Relaxed structures from a DFT study of interstitial O in amorphous In-Ga-Zn oxide (In:Ga:Zn = 2:1:2)

They can include metastable forms and reference structures, such as a clean host or a free molecule. Learned potentials proposed many of the starting structures, and made any amorphous part.

A periodic cell (Ga14In28O92Zn28, charge -2), relaxed in HSE06:
162
Lattice="12.817 0 0 0 12.817 0 0 0 12.817" pbc="T T T"
Ga 3.133 7.553 0.081
O 2.127 9.054 0.051
Ga 0.692 12.776 0.081
In 3.497 1.783 0.219
O 2.201 5.937 0.162
O 5.897 9.032 0.378
Zn 10.687 10.891 0.506
O 7.016 11.857 0.62
O 8.857 9.65 0.679
O 11.925 12.452 0.849
O 7.627 6.308 0.86
O 11.925 9.406 0.903
O 2.335 3.316 1.027
O 2.154 0.428 1.109
Zn 10.939 7.729 1.088
O 4.099 11.125 1.205
O 12.219 2.783 1.268
O 9.164 1.385 1.405
O 5.256 1.841 1.35
Zn 11.028 4.38 1.435
Zn 5.872 7.319 1.387
Ga 5.839 10.564 1.376
O 12.042 6.08 1.477
Zn 11.155 1.147 1.67
Zn 2.997 5.092 1.744
O 3.941 7.224 1.745
Zn 8.278 12.414 1.997
Ga 1.006 2.995 2.173
Ga 2.901 11.991 2.267
Zn 0.15 9.646 2.478
O 9.796 11.214 2.503
Ga 5.585 3.049 2.648
O 9.735 7.869 2.605
O 4.534 4.57 2.724
Ga 8.879 9.56 2.664
O 7.045 10.16 2.729
O 1.323 11.191 2.743
O 7.295 3.701 2.847
In 8.146 5.699 2.824
O 9.888 4.224 2.989
O 1.206 8.151 3.009
O 1.298 4.686 3.137
In 0.249 6.439 3.292
O 6.459 7.096 3.292
Zn 3.118 8.341 3.251
In 8.817 2.273 3.363
O 10.72 1.149 3.586
O 7.758 0.417 3.663
O 1.281 1.999 3.692
O 4.326 9.711 3.881
O 3.371 12.579 3.908
In 4.91 5.931 4.217
In 10.733 11.92 4.223
O 5.301 2.293 4.307
In 6.332 9.117 4.341
O 12.141 10.275 4.325
Ga 0.823 11.492 4.467
Zn 12.307 1.685 4.591
Zn 10.156 7.694 4.564
O 8.748 9.231 4.646
In 3.398 1.655 4.742
O 8.918 6.124 4.759
O 11.714 6.175 4.805
O 3.343 7.056 4.753
Zn 1.13 3.816 4.905
In 10.29 4.518 5.059
Ga 7.546 12.269 5.206
O 12.519 12.727 5.256
O 8.743 2.975 5.405
Zn 6.671 3.174 5.431
O 12.109 3.389 5.432
In 3.909 11.103 5.408
O 6.245 5.121 5.507
O 6.212 11.009 5.538
O 9.301 11.806 5.69
O 2.641 3.212 5.825
O 1.777 10.729 5.795
Zn 7.519 6.658 5.927
O 6.255 8.094 6.099
O 11.008 8.321 6.32
O 3.916 0.3 6.397
O 0.975 7.668 6.529
In 0.089 9.543 6.477
O 7.382 0.68 6.569
In 9.605 9.9 6.564
In 3.078 7.595 6.745
In 12.066 6.501 6.937
O 3.938 9.648 7.064
In 9.004 1.748 7.202
O 11.026 1.655 7.203
O 5.926 2.978 7.232
O 10.645 4.799 7.196
O 3.837 5.717 7.236
O 11.443 10.85 7.342
Zn 12.014 12.782 7.342
In 5.575 0.944 7.505
Ga 11.893 3.29 7.47
O 0.574 4.507 7.513
In 6.072 9.672 7.479
In 5.795 5.02 7.617
In 2.645 4.094 7.723
Zn 2.601 0.733 7.75
O 7.613 6.053 7.776
O 8.167 9.857 8.038
O 0.769 0.782 8.102
O 5.8 11.677 8.323
O 3.349 2.355 8.565
O 0.834 9.716 8.688
O 8.618 3.04 8.751
In 9.194 5.026 8.762
O 2.883 7.872 8.92
In 2.906 10.052 8.885
O 12.442 6.556 9.023
O 9.845 7.174 8.955
O 5.934 8.303 9.103
Zn 7.701 11.485 9.076
Zn 11.862 10.474 9.247
O 2.909 12.167 9.223
O 8.843 0.22 9.269
O 11.911 3.485 9.4
In 7.86 7.573 9.394
Ga 0.332 4.902 9.53
Zn 1.055 7.832 9.518
O 5.878 1.29 9.572
O 5.149 4.926 9.562
O 2.193 5.015 9.716
O 11.744 12.374 9.74
Zn 3.862 6.378 9.843
Zn 7.765 1.808 9.96
In 4.744 2.974 9.959
In 0.99 12.784 10.002
In 4.939 12.171 10.218
O 8.135 5.654 10.438
In 11.067 7.614 10.539
Ga 10.17 12.776 10.557
O 4.033 10.26 10.701
O 11.451 9.603 10.836
O 6.76 11.114 10.805
In 5.618 8.919 11.085
O 7.804 8.751 11.182
O 0.266 7.55 11.332
In 12.021 2.777 11.431
O 10.384 1.557 11.493
O 0.222 4.553 11.503
O 4.329 7.294 11.524
O 0.72 1.33 11.588
O 3.755 3.255 11.653
Zn 2.275 4.416 11.69
O 1.242 11.425 11.734
O 4.529 0.343 11.937
O 7.476 1.968 11.855
O 9.55 11.651 11.858
Zn 0.299 9.43 12.085
Ga 8.014 10.646 12.087
Zn 8.769 5.412 12.17
O 10.13 6.971 12.293
Zn 3.039 10.666 12.359
Ga 9.07 2.274 12.622
O 9.868 3.926 12.719
Zn 0.287 6.171 12.662
Zn 6.244 0.779 12.8
Zn 8.402 7.904 12.806
